Relaxed structures: amorphous Ge64Zr21Hf9Bi6 oxide

A learned potential made each cell by melting and quenching, and DFT then relaxed it at 0 K.

A cell of the glass, with its volume free (Bi2Ge22Hf3O67Zr7), relaxed in r2SCAN+rVV10:
101
Lattice="11.2842 0 0 0 11.2842 0 0 0 11.2842" pbc="T T T"
Bi 6.729 9.692 0.036
O 8.906 9.743 0.133
O 2.692 8.595 0.56
O 5.629 1.954 0.788
Zr 0.847 5.377 1.091
O 7.982 4.346 1.16
O 2.905 5.452 1.201
O 1.6 11.185 1.179
Ge 2.183 1.553 1.316
O 1.296 3.084 1.526
O 9.102 7.072 1.465
O 7.323 11.102 1.621
O 10.948 9.298 1.685
O 4.794 10.228 1.743
Hf 9.408 10.83 1.808
O 10.362 1.255 1.88
O 4.784 7.527 2.037
Ge 3.714 8.899 1.977
Ge 8.808 5.529 2.179
O 5.387 4.759 2.266
Zr 5.618 0.786 2.364
Ge 4.128 5.926 2.396
O 3.549 1.524 2.458
O 10.473 4.822 2.563
O 0.799 6.843 2.72
Ge 0.799 8.622 2.838
Hf 11.134 2.69 3.01
O 2.443 9.164 3.171
O 7.831 5.217 3.612
O 9.026 10.134 3.59
O 6.301 1.93 3.737
O 1.322 1.591 3.769
Zr 6.093 3.919 3.983
O 3.38 6.141 3.95
O 9.537 2.506 4.113
Ge 2.987 1.893 4.245
O 3.921 3.456 4.171
O 0.968 4.436 4.412
O 9.298 7.237 4.464
O 0.084 8.712 4.472
Zr 11.18 6.165 4.56
Ge 9.591 8.969 4.711
O 3.871 0.421 4.788
Zr 2.777 4.846 5.284
O 5.883 5.312 5.347
Ge 9.397 3.275 5.627
O 9.817 5.003 5.598
Zr 7.772 6.05 5.608
O 7.009 7.912 5.7
O 7.682 3.542 5.856
O 1.349 6.762 5.878
O 2.499 2.629 5.963
O 3 9.153 6.007
Ge 3.888 10.634 6.186
O 9.279 9.642 6.282
O 5.545 10.188 6.411
O 10.453 2.402 6.72
O 5.307 2.774 6.771
Ge 1.776 8.199 6.868
Ge 6.138 8.647 6.995
Ge 3.726 2.313 7.167
O 3.418 5.146 7.151
O 9.214 7.029 7.248
O 0.63 9.431 7.277
O 3.568 0.516 7.536
O 7.455 5.435 7.647
O 4.958 7.646 7.738
Ge 8.959 8.708 7.731
Zr 6.899 3.445 7.865
O 8.138 1.957 8.126
Ge 9.856 1.655 8.196
Ge 3.793 6.458 8.256
O 7.317 9.009 8.286
O 2.354 7.488 8.368
O 9.901 11.228 8.439
O 10.631 5.201 8.49
Ge 8.932 5.834 8.672
O 1.091 0.455 8.772
O 3.069 2.596 8.769
Ge 0.06 10.238 8.757
O 10.091 8.844 9.052
Ge 2.663 0.892 9.351
O 10.786 2.462 9.463
O 8.299 4.259 9.516
O 5.833 2.863 9.569
Ge 0.047 4.114 9.654
O 4.402 5.734 9.692
O 3.249 10.63 10.031
O 6.406 0.035 10.069
O 8.779 6.876 10.058
O 1.593 4.527 10.349
O 0.514 9.615 10.403
Ge 6.579 1.67 10.628
Bi 3.785 3.994 10.725
O 2.766 1.784 10.959
O 8.298 1.96 11.036
Ge 8.78 3.645 11.08
Hf 10.036 8.023 11.103
Ge 2.025 10.046 11.164
O 10.452 4.265 11.25
O 0.317 6.828 11.267

A cell of the glass, with its volume free (Bi2Ge21Hf3O65Zr7), relaxed in r2SCAN+rVV10:
98
Lattice="11.0569 0 0 0 11.0569 0 0 0 11.0569" pbc="T T T"
Ge 6.661 4.841 0.023
Ge 3.736 6.151 0.021
Hf 6.788 9.768 0.043
O 6.256 3.093 0.229
Ge 1.909 1.328 0.285
O 0.18 1.444 0.372
O 2.52 10.767 0.806
O 4.748 1.413 1.031
O 9.829 3.972 1.043
O 4.962 9.755 1.385
O 7.23 0.493 1.563
O 6.852 5.523 1.636
O 4.167 6.571 1.659
O 7.098 8.477 1.651
O 2.42 2.026 1.88
Ge 6.171 1.983 1.906
O 10.189 6.762 1.904
Ge 10.409 5.069 2.263
Hf 3.748 0.204 2.474
O 1.087 4.723 2.559
Ge 5.377 5.668 2.649
O 9.39 9.716 2.562
O 4.355 4.22 2.788
Ge 5.727 8.862 2.842
Ge 1.559 3.097 2.992
O 6.892 3.098 2.998
Ge 8.165 10.886 2.984
Bi 8.74 7.745 3.108
O 0.075 2.241 3.272
O 5.052 1.442 3.423
O 9.354 4.699 3.592
O 5.644 7.216 3.593
O 4.231 9.545 3.654
O 8.742 1.267 3.797
O 6.856 9.966 3.783
O 2.723 0.297 4.252
O 2.638 3.009 4.379
O 6.133 4.974 4.405
Zr 4.844 3.265 4.503
Zr 8.042 3.666 4.622
Ge 10.349 1.504 4.661
O 10.92 10.904 4.768
O 1.489 8.722 5.431
Ge 2.404 1.472 5.526
O 10.654 6.556 5.474
O 6.98 8.01 5.589
O 9.411 8.829 5.642
Zr 3.639 9.671 5.586
O 6.473 2.44 5.718
O 9.557 2.735 5.709
Bi 1.766 6.553 5.781
Ge 11.011 9.544 5.845
O 0.773 1.969 5.906
Zr 5.72 6.5 5.852
O 4.048 7.751 5.944
O 8.045 5.222 5.996
O 7.864 0.008 6.142
O 4.298 4.766 6.159
O 3.825 2.204 6.33
Ge 7.838 9.314 6.322
O 5.139 10.807 6.33
Ge 6.427 0.92 6.629
Ge 9.531 5.892 6.635
O 2.393 11.032 6.648
Ge 3.651 3.679 7.408
Zr 10.894 2.721 7.604
O 10.504 4.757 7.56
O 0.01 9.869 7.57
O 1.954 3.939 7.703
O 6.003 6.573 7.838
O 1.606 6.743 7.82
O 8.918 6.934 7.943
O 9.42 1.453 7.992
O 7.224 9.269 7.962
Ge 1.378 10.833 8.102
O 6.669 1.363 8.409
O 0.95 1.322 8.646
O 4.747 3.314 8.662
Ge 6.647 7.834 8.792
O 2.495 9.981 9.086
Ge 8.293 1.038 9.202
Zr 1.082 5.379 9.155
O 0.025 3.537 9.604
Ge 9.021 6.472 9.662
Hf 4.998 1.885 10.047
O 8.063 5.017 10.044
O 5.531 8.528 9.982
O 3.019 1.862 10.142
O 10.656 6.362 10.126
O 8.231 10.609 10.082
O 5.308 10.949 10.144
O 7.857 7.734 10.155
O 5.26 5.592 10.343
O 8.627 2.189 10.498
Zr 3.697 9.514 10.521
O 2.483 5.057 10.557
O 3.068 7.679 10.564
Ge 10.207 2.793 10.904

A cell of the glass, with its volume free (Bi2Ge21Hf3O65Zr7), relaxed in r2SCAN+rVV10:
98
Lattice="11.2338 0 0 0 11.2338 0 0 0 11.2338" pbc="T T T"
Bi 1.248 10.913 0.004
O 0.469 1.658 0.13
O 5.144 8.791 0.207
O 10.519 6.561 0.312
Bi 5.426 10.957 0.29
O 8.349 3.549 0.418
O 8.282 8.119 0.499
Zr 9.798 2.095 0.811
Zr 9.008 10.03 0.831
O 1.915 3.846 0.899
Ge 7.368 4.926 1.207
O 2.465 6.624 1.223
Zr 3.181 8.48 1.31
O 6.121 6.354 1.497
Ge 9.359 7.153 1.506
O 3.788 10.571 1.635
O 7.092 10.297 1.72
O 10.131 0.15 1.803
O 6.185 3.833 1.9
O 1.337 9.274 1.866
Ge 2.081 5.149 2.033
O 8.653 5.712 2.208
O 5.146 1.295 2.283
O 8.089 1.634 2.408
O 9.975 8.628 2.38
Ge 6.527 2.335 2.709
O 10.398 2.744 2.695
O 0.479 5.355 2.769
O 4.293 7.962 2.861
Ge 5.75 7.056 3.087
O 3.238 4.628 3.246
Ge 4.104 0.124 3.295
Ge 0.289 9.262 3.28
Ge 6.886 9.851 3.448
O 7.076 8.11 3.551
Ge 10.913 4.108 3.689
Hf 9.533 0.731 3.754
O 2.512 10.881 3.879
O 5.374 10.411 4.097
O 8.225 10.598 4.222
O 11.112 10.726 4.163
O 5.563 5.842 4.317
O 6.448 2.68 4.414
O 0.754 8.054 4.398
O 9.696 4.908 4.672
Ge 3.929 5.306 4.718
O 3.877 1.36 4.816
O 0.698 3.37 4.935
O 9.562 1.799 5.384
Ge 5.058 2.506 5.431
O 2.999 6.557 5.416
Hf 2.201 0.255 5.775
O 4.214 3.977 5.853
Ge 10.918 2.537 6.158
Hf 1.546 7.627 6.167
Ge 10.094 5.36 6.338
O 2.184 9.636 6.503
O 0.36 6.139 6.645
O 8.826 6.58 6.557
O 0.8 1.324 6.658
O 5.815 1.817 6.849
O 7.763 9.167 6.836
O 10.775 8.889 7.042
O 10.193 3.785 7.226
Ge 9.157 8.156 7.199
O 3.355 0.527 7.464
O 4.94 9.556 7.8
O 2.661 7.631 8.021
Ge 6.577 9.216 8.138
Ge 6.353 2.644 8.26
O 9.793 11.026 8.349
O 6.912 4.255 8.369
Zr 3.058 9.664 8.42
O 7.975 2.02 8.783
Ge 10.867 9.598 8.84
Ge 3.593 1.404 8.964
O 9.696 5.67 8.991
O 6.659 7.721 8.988
O 9.304 8.324 9.038
O 1.169 10.513 8.979
Ge 8.448 0.38 9.226
O 2.359 2.563 9.229
O 7.04 10.544 9.266
O 5.152 2.106 9.438
O 0.502 7.92 9.356
Zr 8.563 4.193 9.628
Ge 2.474 6.935 9.671
O 1.436 5.52 9.807
Ge 10.364 6.998 9.852
O 3.538 11.195 10.017
O 4.132 6.369 10.09
O 10.322 3.285 10.256
Zr 1.116 3.587 10.363
O 2.705 8.596 10.434
O 7.354 5.542 10.74
Zr 5.869 7.065 10.651
O 10.548 9.888 10.708
O 8.62 0.598 10.975

A cell of the glass, with its volume free (Bi2Ge22Hf3O67Zr7), relaxed in r2SCAN+rVV10:
101
Lattice="11.2716 0 0 0 11.2716 0 0 0 11.2716" pbc="T T T"
Ge 2.613 6.225 0.022
Hf 7.361 3.816 0.08
Ge 7.809 0.065 0.437
O 2.288 4.494 0.447
O 1.2 7.173 0.375
O 3.704 2.176 0.522
O 9.353 3.221 0.525
Ge 0.728 3.637 0.453
O 8.596 9.487 0.542
O 5.418 4.7 0.587
O 7.03 1.817 0.837
Ge 5.468 6.426 0.953
Ge 1.257 8.9 0.959
O 3.79 6.863 1.084
O 0.74 2.13 1.376
O 11.086 4.784 1.45
O 2.726 8.997 1.867
O 9.094 7.325 1.958
O 11.209 8.586 2.056
Ge 3.562 1.928 2.221
Ge 9.558 3.911 2.18
O 7.899 11.102 2.233
O 7.737 4.179 2.282
O 2.665 0.454 2.487
Zr 9.136 9.385 2.511
O 6.031 6.501 2.575
Zr 11.268 6.559 2.752
Bi 7.101 1.849 3.004
O 4.963 10.159 2.966
O 5.003 2.079 3.115
Ge 0.611 2.312 3.149
O 2.409 3.036 3.08
O 1.798 5.773 3.146
Ge 3.201 10.159 3.059
O 10.037 2.484 3.151
Zr 7.823 6.306 3.274
O 9.727 5.279 3.367
O 7.517 8.588 3.614
O 10.383 10.279 3.785
Ge 6.141 9.588 4.171
Ge 2.151 4.516 4.331
O 2.1 9.887 4.417
O 0.713 1.154 4.504
O 0.558 3.635 4.46
O 10.978 7.164 4.676
Ge 0.523 10.636 4.712
O 6.855 11.003 4.892
O 7.64 5.652 5.112
O 4.946 8.753 5.153
O 6.214 2.315 5.349
O 3.652 4.104 5.264
O 9.701 0.781 5.814
O 1.666 5.547 5.777
O 8.669 2.965 5.947
Zr 10.774 2.515 5.976
Ge 4.689 2.808 5.984
Hf 7.662 1.033 6.188
Ge 0.058 6.291 6.151
Ge 8.443 4.697 6.279
O 10.242 4.852 6.41
O 0.349 10.392 6.431
O 7.139 8.026 6.507
O 3.672 1.469 6.56
Ge 5.402 8.252 6.768
O 1.155 2.55 7.045
O 4.525 6.858 7.243
O 9.774 7.897 7.292
O 8.448 10.482 7.253
O 5.151 3.81 7.375
Ge 10.241 11.002 7.408
Bi 3.161 5.352 7.522
Ge 8.268 8.726 7.633
O 0.655 6.758 7.721
Ge 2.466 1.721 7.846
O 7.553 4.821 7.754
O 6.897 1.636 7.873
O 5.321 9.478 7.996
O 10.269 1.397 8.117
Ge 6.737 3.327 8.318
Ge 11.119 8.191 8.601
O 1.976 0.29 8.709
O 10.55 9.927 8.779
O 1.589 8.614 8.948
O 3.09 2.908 8.967
O 7.629 8.475 9.255
O 8.243 3.176 9.541
Ge 2.111 10.104 9.673
O 5.881 3.453 9.85
O 3.448 5.692 9.838
Hf 9.857 2.157 9.964
O 10.262 7.498 10.006
Zr 5.603 9.299 9.97
O 0.31 3.215 10.123
O 3.699 9.749 10.297
Zr 4.003 3.645 10.549
O 6.455 10.851 10.723
O 9.251 0.579 10.881
Zr 8.55 7.588 10.944
O 1.066 10.226 11.132
O 7.945 5.71 11.219
O 6.157 7.708 11.219

A cell of the glass, with its volume free (Bi2Ge21Hf3O65Zr7), relaxed in r2SCAN+rVV10:
98
Lattice="11.4878 0 0 0 11.4878 0 0 0 11.4878" pbc="T T T"
O 4.797 0.026 0.035
O 7.211 7.484 0.332
O 0.287 8.994 0.262
O 2.053 1.104 0.686
O 7.089 10.407 0.946
O 9.551 0.641 1.044
O 4.9 8.679 1.047
Ge 10.077 2.328 1.131
O 4.642 5.832 1.066
Ge 5.719 7.203 1.23
O 3.463 3.658 1.641
Zr 4.57 10.48 1.689
O 0.204 2.702 1.825
O 1.122 7.318 1.844
Ge 1.174 9.116 1.801
O 2.637 9.988 1.804
Ge 8.392 11.132 1.943
O 6.159 3.018 2.194
Zr 2.227 2.173 2.337
O 9.247 3.115 2.469
O 9.159 9.67 2.467
Hf 5.131 4.552 2.669
O 6.035 6.649 2.897
O 0.204 9.987 2.979
O 7.511 0.593 3.068
O 3.626 0.915 3.147
O 11.238 5.08 3.316
Ge 0.889 6.393 3.52
Hf 7.559 2.506 3.592
O 2.628 5.958 3.625
O 5.057 10.245 3.671
O 0.673 1.164 3.752
Zr 11.038 3.169 3.872
O 7.034 4.629 3.961
O 8.7 7.152 4.008
Zr 9.878 8.788 4.078
O 1.756 3.348 4.161
Ge 7.197 6.395 4.266
O 0.067 7.719 4.277
Ge 0.876 11.031 4.264
O 4.384 4.167 4.472
Ge 3.974 11.309 4.502
O 9.371 2.163 4.702
Ge 2.665 4.683 4.914
O 2.416 10.582 4.942
O 6.701 2.508 5.43
O 8.68 9.647 5.376
O 11.202 10.397 5.451
O 1.194 5.709 5.563
O 6.256 6.357 5.725
O 4.534 0.513 6.012
O 10.805 3.748 5.965
Zr 5.953 4.281 5.991
O 8.092 4.477 6.545
O 3.333 4.545 6.618
Ge 11.428 5.224 6.659
Bi 9.161 2.386 6.784
O 10.16 6.412 7.02
Ge 8.256 9.925 6.991
O 7.214 11.333 7.04
O 11.092 1.241 7.107
Ge 11.203 11.032 7.123
Ge 5.47 11.318 7.308
O 2.595 7.12 7.597
O 7.572 8.457 7.634
O 4.948 9.626 7.59
Ge 8.874 5.435 7.767
O 5.736 4.396 7.957
Ge 2.614 5.432 7.972
O 9.7 10.338 7.952
O 0.877 4.907 8.159
O 0.722 10.13 8.202
Ge 6.057 8.571 8.498
O 9.864 4.179 8.553
O 5.353 0.812 8.72
O 5.278 7.074 8.9
O 7.877 6.143 8.996
Bi 2.492 8.671 8.979
Ge 6.209 5.553 9.135
O 0.385 7.987 9.539
O 2.701 0.272 9.598
O 3.154 5.061 9.561
O 6.318 9.51 9.948
Zr 10.837 9.765 9.898
O 1.125 2.687 10.033
Hf 11.274 4.104 9.992
Ge 4.3 0.859 10.112
O 11.46 0.062 10.452
O 4.179 2.522 10.503
Ge 1.412 1.044 10.552
O 9.065 9.315 10.636
O 5.934 4.835 10.662
O 2.599 7.55 10.872
O 9.974 3.11 11.096
Zr 4.054 4.319 11.128
O 0.217 5.676 11.119
Ge 0.911 7.268 11.194
Ge 7.453 9.151 11.238

A cell of the glass, with its volume free (Bi2Ge21Hf3O65Zr7), relaxed in r2SCAN+rVV10:
98
Lattice="11.1992 0 0 0 11.1992 0 0 0 11.1992" pbc="T T T"
O 3.14 6.55 0.038
O 0.491 1.296 0.089
Ge 3.587 9.818 0.14
Ge 10.171 0.423 0.226
Hf 7.284 5.412 0.243
O 3.571 0.324 0.467
O 1.299 4.46 0.597
O 10.672 9.969 0.576
Zr 3.484 4.633 0.732
O 7.647 9.979 0.718
Ge 6.511 2.177 0.807
O 10.282 3.447 0.819
Zr 10.819 5.529 0.867
O 5.404 5.598 1.011
Ge 0.767 2.713 1.125
O 4.901 2.846 1.126
O 7.557 3.568 1.082
O 2.527 2.626 1.405
O 4.529 9.126 1.392
O 9.071 0.923 1.507
Zr 5.701 7.545 1.616
Ge 3.849 1.516 1.712
O 10.676 7.377 1.796
O 7.641 6.6 1.92
O 6.338 0.89 1.95
Ge 10.766 9.119 2.084
Bi 9.284 2.856 2.651
O 3.12 5.046 2.693
O 9.87 5.187 2.657
Zr 7.535 10.625 2.696
O 0.225 2.231 2.817
O 9.244 9.139 2.988
O 1.064 9.305 2.974
O 6.619 8.761 3.078
Zr 9.086 6.931 3.318
O 4.019 1.393 3.421
O 4.644 7.239 3.433
Ge 4.015 5.683 3.99
O 8.375 0.623 4.061
O 5.373 4.573 4.273
Ge 5.282 8.852 4.332
O 3.6 9.554 4.324
O 5.772 10.661 4.439
O 2.044 0.209 4.54
Ge 4.032 0.104 4.622
Ge 1.356 9.755 4.647
O 7.895 5.936 4.818
Zr 0.711 1.838 4.913
O 1.621 3.576 4.943
O 10.469 7.077 4.861
O 7.3 2.895 5.224
Ge 6.829 4.563 5.187
O 10.016 2.324 5.338
O 11.002 10.453 5.253
Ge 8.448 1.571 5.506
O 3.136 5.945 5.48
O 5.951 7.899 5.606
O 1.767 8.489 5.849
Ge 2.098 4.701 6.17
O 3.941 0.719 6.287
O 8.633 8.742 6.39
Ge 10.77 6.716 6.495
Hf 7.443 7.229 6.634
O 1.13 1.533 6.85
O 8.264 0.53 6.904
O 6.665 5.105 6.89
O 0.692 5.45 6.919
Bi 10.099 10.048 7.133
O 4.314 9.265 7.168
Ge 2.549 0.716 7.4
O 3.011 3.911 7.389
Ge 2.594 8.825 7.38
O 9.278 6.227 7.495
O 11.071 8.015 7.716
O 1.864 10.344 7.888
O 5.495 2.799 8.021
O 8.174 2.902 8.247
Ge 6.794 3.955 8.257
O 6.428 7.674 8.284
O 2.515 7.507 8.526
Ge 5.423 9.063 8.514
Ge 3.852 3.057 8.638
O 3.208 1.439 8.846
Zr 7.766 1.039 8.901
O 6.785 10.153 9.136
Hf 9.97 7.029 9.264
O 6.699 4.942 9.64
O 9.033 8.653 9.657
O 9.358 0.442 9.85
O 4.346 9.284 9.847
O 3.765 3.952 10.076
Ge 2.114 7.502 10.255
O 6.63 1.666 10.372
O 0.458 6.819 10.351
Ge 7.545 9.083 10.478
O 9.248 5.819 10.738
O 6.69 7.605 10.922
O 2.007 9.107 11.013
